Relaxed crystal structures

MoZn3 (Pm-3m), relaxed in r2SCAN:
{"group": "Pm-3m", "cell": {"a": 3.825}, "sites": [["Mo", "1a", 0, 0, 0], ["Zn", "3c", 0, 0.5, 0.5]]}

LuGa3 (Pm-3m), relaxed in r2SCANh:
{"group": "Pm-3m", "cell": {"a": 4.163}, "sites": [["Lu", "1a", 0, 0, 0], ["Ga", "3c", 0, 0.5, 0.5]]}

Ca3Pb (Pm-3m), relaxed in r2SCAN:
{"group": "Pm-3m", "cell": {"a": 5.04}, "sites": [["Pb", "1a", 0, 0, 0], ["Ca", "3c", 0, 0.5, 0.5]]}

Ca3PbO (Pm-3m), relaxed in r2SCAN:
{"group": "Pm-3m", "cell": {"a": 4.837}, "sites": [["Pb", "1a", 0, 0, 0], ["Ca", "3c", 0, 0.5, 0.5], ["O", "1b", 0.5, 0.5, 0.5]]}
